Relaxed structures from a DFT study of these cases:
- a single Ir adatom on Mo(110)
- a 2-atom Ir cluster on Mo(110)
- a 3-atom Ir cluster on Mo(110)
- a 4-atom Ir cluster on Mo(110)
- a 5-atom Ir cluster on Mo(110)
- a 6-atom Ir cluster on Mo(110)

They can include metastable forms and reference structures, such as a clean host or a free molecule. Learned potentials proposed many of the starting structures, and made any amorphous part.

A slab (Ir6Mo96), relaxed in PBEsol with the first 48 atoms held:
102
Lattice="10.8412 -7.6659 0 7.2275 10.2212 0 0 0 25.0901" pbc="T T F"
Mo 7.227 -5.111 1.991
Mo 9.938 -5.111 1.991
Mo 3.614 -2.555 1.991
Mo 6.324 -2.555 1.991
Mo 9.034 -2.555 1.991
Mo 11.745 -2.555 1.991
Mo 0 0 1.991
Mo 2.71 0 1.991
Mo 5.42 0 1.991
Mo 8.13 0 1.991
Mo 10.841 0 1.991
Mo 13.552 0 1.991
Mo 1.807 2.555 1.991
Mo 4.517 2.555 1.991
Mo 7.227 2.555 1.991
Mo 9.937 2.555 1.991
Mo 12.649 2.555 1.991
Mo 15.359 2.555 1.991
Mo 3.614 5.111 1.991
Mo 6.324 5.111 1.991
Mo 9.035 5.111 1.991
Mo 11.745 5.111 1.991
Mo 5.42 7.666 1.991
Mo 8.13 7.666 1.991
Mo 9.034 -6.388 4.205
Mo 5.42 -3.833 4.205
Mo 8.13 -3.833 4.205
Mo 10.841 -3.833 4.205
Mo 1.807 -1.277 4.205
Mo 4.517 -1.277 4.205
Mo 7.227 -1.278 4.205
Mo 9.938 -1.278 4.205
Mo 12.649 -1.277 4.205
Mo 0.903 1.277 4.205
Mo 3.614 1.277 4.205
Mo 6.324 1.277 4.205
Mo 9.034 1.277 4.205
Mo 11.745 1.277 4.205
Mo 14.455 1.277 4.205
Mo 2.71 3.833 4.205
Mo 5.42 3.833 4.205
Mo 8.13 3.833 4.205
Mo 10.841 3.833 4.205
Mo 13.552 3.833 4.205
Mo 4.517 6.388 4.205
Mo 7.227 6.388 4.205
Mo 9.938 6.388 4.205
Mo 6.324 8.944 4.205
Mo 10.844 -7.623 6.393
Mo 9.928 -5.094 6.444
Mo 12.629 -5.09 6.438
Mo 3.617 -2.553 6.418
Mo 6.33 -2.599 6.392
Mo 11.741 -2.512 6.405
Mo 2.702 0.016 6.426
Mo 5.428 -0.045 6.402
Mo 10.846 0.048 6.404
Mo 13.571 -0.021 6.438
Mo 4.513 2.508 6.404
Mo 12.656 2.54 6.426
Mo 15.356 2.512 6.392
Mo 9.931 2.6 6.402
Mo 3.617 5.067 6.406
Mo 11.741 5.108 6.417
Mo 14.448 5.066 6.388
Mo 9.027 5.154 6.392
Mo 5.431 7.649 6.444
Mo 8.137 7.71 6.388
Mo 9.031 -2.542 6.454
Mo 8.134 0.005 6.462
Mo 7.224 2.551 6.462
Mo 6.327 5.097 6.454
Mo 4.539 -1.319 8.529
Mo 12.659 -1.261 8.541
Mo 1.82 -1.221 8.52
Mo 3.592 1.25 8.537
Mo 11.766 1.305 8.536
Mo 2.699 3.816 8.541
Mo 13.538 3.776 8.52
Mo 10.819 3.875 8.529
Mo 12.651 6.347 8.527
Mo 9.935 6.43 8.528
Mo 11.676 -6.301 8.63
Mo 8.067 -4.015 8.623
Mo 10.86 -3.661 8.637
Mo 9.976 -1.062 8.637
Mo 14.524 1.19 8.63
Mo 17.231 1.395 8.598
Mo 5.383 3.617 8.637
Mo 16.196 3.716 8.597
Mo 4.498 6.216 8.637
Mo 7.291 6.57 8.624
Mo 7.221 -1.49 8.652
Mo 6.307 1.054 8.651
Mo 9.051 1.501 8.651
Mo 8.137 4.045 8.652
Ir 9.9 -5.137 10.377
Ir 9.067 -2.559 10.371
Ir 8.149 -0.003 10.386
Ir 7.208 2.559 10.386
Ir 6.291 5.115 10.371
Ir 5.458 7.693 10.377

A slab (Ir6Mo96), relaxed in RPBE with the first 48 atoms held:
102
Lattice="10.9981 -7.7769 0 7.3321 10.3691 0 0 0 25.4533" pbc="T T F"
Mo 7.332 -5.185 2.02
Mo 10.081 -5.185 2.02
Mo 3.667 -2.592 2.02
Mo 6.416 -2.592 2.02
Mo 9.165 -2.592 2.02
Mo 11.915 -2.592 2.02
Mo 0 0 2.02
Mo 2.749 0 2.02
Mo 5.499 0 2.02
Mo 8.248 0 2.02
Mo 10.998 0 2.02
Mo 13.748 0 2.02
Mo 1.833 2.592 2.02
Mo 4.583 2.592 2.02
Mo 7.332 2.592 2.02
Mo 10.081 2.592 2.02
Mo 12.832 2.592 2.02
Mo 15.581 2.592 2.02
Mo 3.667 5.185 2.02
Mo 6.416 5.185 2.02
Mo 9.165 5.185 2.02
Mo 11.915 5.185 2.02
Mo 5.499 7.777 2.02
Mo 8.248 7.777 2.02
Mo 9.165 -6.481 4.265
Mo 5.499 -3.889 4.265
Mo 8.248 -3.889 4.265
Mo 10.998 -3.889 4.265
Mo 1.833 -1.296 4.265
Mo 4.583 -1.296 4.265
Mo 7.332 -1.296 4.265
Mo 10.081 -1.296 4.265
Mo 12.832 -1.296 4.265
Mo 0.916 1.296 4.265
Mo 3.667 1.296 4.265
Mo 6.416 1.296 4.265
Mo 9.165 1.296 4.265
Mo 11.915 1.296 4.265
Mo 14.664 1.296 4.265
Mo 2.749 3.889 4.265
Mo 5.499 3.889 4.265
Mo 8.248 3.889 4.265
Mo 10.998 3.889 4.265
Mo 13.748 3.889 4.265
Mo 4.583 6.48 4.265
Mo 7.332 6.48 4.265
Mo 10.081 6.48 4.265
Mo 6.416 9.073 4.265
Mo 10.997 -7.758 6.534
Mo 6.398 -2.612 6.508
Mo 11.91 -2.566 6.499
Mo 2.76 0.006 6.55
Mo 8.266 0.018 6.513
Mo 11.01 0.021 6.49
Mo 13.754 -0.007 6.503
Mo 4.593 2.571 6.539
Mo 7.35 2.608 6.484
Mo 10.095 2.617 6.473
Mo 12.846 2.578 6.504
Mo 15.584 2.574 6.483
Mo 3.666 5.169 6.518
Mo 6.408 5.185 6.508
Mo 9.15 5.198 6.503
Mo 11.897 5.164 6.47
Mo 14.655 5.156 6.496
Mo 5.501 7.77 6.506
Mo 8.244 7.796 6.513
Mo 10.985 7.755 6.492
Mo 10.074 -5.172 6.558
Mo 9.161 -2.589 6.573
Mo 5.505 -0.007 6.567
Mo 1.834 2.593 6.566
Mo 12.851 -1.283 8.648
Mo 14.689 1.274 8.648
Mo 13.748 3.833 8.643
Mo 8.229 3.931 8.647
Mo 10.984 3.89 8.597
Mo 1.818 -1.266 8.667
Mo 11.956 1.289 8.65
Mo 9.261 1.422 8.671
Mo 16.468 3.784 8.747
Mo 2.749 3.876 8.661
Mo 5.513 3.888 8.669
Mo 12.748 6.344 8.68
Mo 4.578 6.47 8.654
Mo 7.332 6.489 8.662
Mo 10.034 6.48 8.656
Mo 6.408 9.058 8.672
Mo 11.881 -6.439 8.754
Mo 8.133 -4.004 8.776
Mo 11.016 -3.733 8.804
Mo 4.489 -1.407 8.784
Mo 7.334 -1.321 8.815
Mo 10.155 -1.21 8.787
Mo 3.78 1.203 8.827
Mo 6.495 1.424 8.769
Ir 9.88 -5.057 10.537
Ir 6.237 -2.762 10.603
Ir 5.687 -0.115 10.597
Ir 8.381 0.176 10.593
Ir 8.947 -2.459 10.712
Ir 7.33 -1.295 12.411

A slab (Ir6Mo96), relaxed in PBEsol with the first 48 atoms held:
102
Lattice="10.8412 -7.6659 0 7.2275 10.2212 0 0 0 25.0901" pbc="T T F"
Mo 7.227 -5.111 1.991
Mo 9.938 -5.111 1.991
Mo 3.614 -2.555 1.991
Mo 6.324 -2.555 1.991
Mo 9.034 -2.555 1.991
Mo 11.745 -2.555 1.991
Mo 0 0 1.991
Mo 2.71 0 1.991
Mo 5.42 0 1.991
Mo 8.13 0 1.991
Mo 10.841 0 1.991
Mo 13.552 0 1.991
Mo 1.807 2.555 1.991
Mo 4.517 2.555 1.991
Mo 7.227 2.555 1.991
Mo 9.937 2.555 1.991
Mo 12.649 2.555 1.991
Mo 15.359 2.555 1.991
Mo 3.614 5.111 1.991
Mo 6.324 5.111 1.991
Mo 9.035 5.111 1.991
Mo 11.745 5.111 1.991
Mo 5.42 7.666 1.991
Mo 8.13 7.666 1.991
Mo 9.034 -6.388 4.205
Mo 5.42 -3.833 4.205
Mo 8.13 -3.833 4.205
Mo 10.841 -3.833 4.205
Mo 1.807 -1.277 4.205
Mo 4.517 -1.277 4.205
Mo 7.227 -1.278 4.205
Mo 9.938 -1.278 4.205
Mo 12.649 -1.277 4.205
Mo 0.903 1.277 4.205
Mo 3.614 1.277 4.205
Mo 6.324 1.277 4.205
Mo 9.034 1.277 4.205
Mo 11.745 1.277 4.205
Mo 14.455 1.277 4.205
Mo 2.71 3.833 4.205
Mo 5.42 3.833 4.205
Mo 8.13 3.833 4.205
Mo 10.841 3.833 4.205
Mo 13.552 3.833 4.205
Mo 4.517 6.388 4.205
Mo 7.227 6.388 4.205
Mo 9.938 6.388 4.205
Mo 6.324 8.944 4.205
Mo 10.84 -7.648 6.436
Mo 6.306 -2.575 6.411
Mo 11.741 -2.532 6.407
Mo 8.149 0.018 6.416
Mo 10.856 0.02 6.393
Mo 13.559 -0.008 6.408
Mo 4.526 2.535 6.443
Mo 12.662 2.541 6.408
Mo 15.361 2.538 6.389
Mo 7.243 2.571 6.39
Mo 9.95 2.578 6.379
Mo 3.613 5.095 6.421
Mo 6.316 5.111 6.412
Mo 9.019 5.124 6.408
Mo 11.728 5.092 6.377
Mo 14.446 5.08 6.396
Mo 10.826 7.648 6.396
Mo 5.424 7.659 6.41
Mo 8.126 7.686 6.416
Mo 9.932 -5.1 6.46
Mo 9.032 -2.553 6.471
Mo 2.718 0.008 6.454
Mo 5.425 -0.005 6.47
Mo 1.808 2.556 6.468
Mo 12.675 -1.264 8.529
Mo 1.786 -1.247 8.546
Mo 11.789 1.273 8.532
Mo 14.478 1.253 8.526
Mo 9.137 1.413 8.539
Mo 2.715 3.818 8.542
Mo 5.428 3.837 8.549
Mo 10.829 3.834 8.482
Mo 13.549 3.776 8.528
Mo 8.109 3.88 8.528
Mo 12.558 6.245 8.546
Mo 4.516 6.374 8.533
Mo 7.225 6.397 8.541
Mo 9.886 6.39 8.537
Mo 11.701 -6.328 8.637
Mo 8.014 -3.963 8.639
Mo 6.412 1.406 8.64
Mo 16.223 3.715 8.617
Mo 6.325 8.923 8.552
Mo 10.859 -3.665 8.672
Mo 4.424 -1.398 8.654
Mo 7.233 -1.303 8.666
Mo 10.015 -1.169 8.654
Mo 3.729 1.184 8.703
Ir 9.739 -4.995 10.369
Ir 6.171 -2.733 10.437
Ir 5.624 -0.131 10.435
Ir 8.269 0.162 10.43
Ir 8.837 -2.438 10.531
Ir 7.237 -1.288 12.211
